Relaxed crystal structures

NbVSiO5 (C2/c), relaxed in r2SCAN+U:
{"group": "C2/c", "cell": {"a": 7.738, "b": 7.734, "c": 7.585, "beta": 120.44}, "sites": [["Nb", "4a", 0, 0, 0], ["V", "4c", 0.25, 0.25, 0], ["Si", "4e", 0, 0.3745, 0.25], ["O", "4e", 0, 0.898, 0.25], ["O", "8f", 0.038, 0.2517, 0.0993], ["O", "8f", 0.1948, 0.4974, 0.3738]]}

Fe5V4O15 (C2/c), relaxed in r2SCAN+U:
{"group": "C2/c", "cell": {"a": 7.868, "b": 7.862, "c": 22.651, "beta": 123.05}, "sites": [["Fe", "4a", 0, 0, 0], ["Fe", "8f", -0.0003, 0.0068, 0.3329], ["V", "4c", 0.25, 0.25, 0], ["Fe", "8f", 0.249, 0.2558, 0.3337], ["V", "8f", 0.0052, 0.3727, 0.0838], ["V", "4e", 0, 0.6365, 0.25], ["O", "8f", 0.0037, 0.8545, 0.0805], ["O", "4e", 0, 0.1597, 0.25], ["O", "8f", 0.3025, 1.0075, 0.1942], ["O", "8f", 0.3087, 1.0015, 0.5267], ["O", "8f", 0.3014, 0.9967, 0.8586], ["O", "8f", 0.0751, 0.766, 0.2075], ["O", "8f", 0.0973, 0.7565, 0.5463], ["O", "8f", 0.0795, 0.7576, 0.8766]]}

VMoSiO5 (C2/c), relaxed in r2SCAN+U:
{"group": "C2/c", "cell": {"a": 7.765, "b": 7.76, "c": 7.329, "beta": 121.15}, "sites": [["Mo", "4a", 0, 0, 0], ["V", "4c", 0.25, 0.25, 0], ["Si", "4e", 0, 0.3806, 0.25], ["O", "4e", 0, 0.861, 0.25], ["O", "8f", 0.0699, 0.2552, 0.122], ["O", "8f", 0.1903, 0.5053, 0.4001]]}

FeVSiO5 (P4122), relaxed in r2SCAN+U:
{"group": "P4_122", "cell": {"a": 5.365, "c": 12.493}, "sites": [["V", "4a", 0, 0.2552, 0], ["Fe", "4b", 0.5, 0.2555, 0], ["Si", "4c", 0.2441, 0.2441, 0.375], ["O", "4c", 0.7467, 0.7467, 0.375], ["O", "8d", 0.4975, 0.2443, 0.3042], ["O", "8d", 0.9911, 0.2444, 0.3041]]}

CrVSiO5 (C2/c), relaxed in HSE06:
{"group": "C2/c", "cell": {"a": 7.546, "b": 7.52, "c": 7.216, "beta": 121.26}, "sites": [["Cr", "4a", 0, 0, 0], ["V", "4c", 0.25, 0.25, 0], ["Si", "4e", 0, 0.375, 0.25], ["O", "4e", 0, 0.8811, 0.25], ["O", "8f", 0.051, 0.2481, 0.1027], ["O", "8f", 0.1987, 0.5042, 0.3868]]}

VWSiO5 (C2/c), relaxed in HSE06:
{"group": "C2/c", "cell": {"a": 7.64, "b": 7.764, "c": 7.51, "beta": 121.17}, "sites": [["W", "4a", 0, 0, 0], ["V", "4c", 0.25, 0.25, 0], ["Si", "4e", 0, 0.3715, 0.25], ["O", "4e", 0, 0.8941, 0.25], ["O", "8f", 0.0383, 0.2514, 0.098], ["O", "8f", 0.1968, 0.4988, 0.374]]}

TiVO3 (R3c), relaxed in HSE06:
{"group": "R3c", "cell": {"a": 5.063, "c": 13.897}, "sites": [["Ti", "6a", 0, 0, 0], ["V", "6a", 0, 0, 0.2999], ["O", "18b", 0.0372, 0.3432, 0.065]]}

MnVSiO5 (Cc), relaxed in HSE06:
{"group": "Cc", "cell": {"a": 7.523, "b": 7.656, "c": 7.393, "beta": 119.77}, "sites": [["Mn", "4a", 0, 0.0048, 0], ["V", "4a", 0.282, 0.2606, 0.0496], ["Si", "4a", 0.0013, 0.3853, 0.2662], ["O", "4a", -0.0072, 0.8357, 0.2627], ["O", "4a", 0.314, 0.988, 0.6061], ["O", "4a", 0.6915, 0.0093, 0.4246], ["O", "4a", 0.0858, 0.7427, 0.6484], ["O", "4a", 0.916, 0.2559, 0.3814]]}
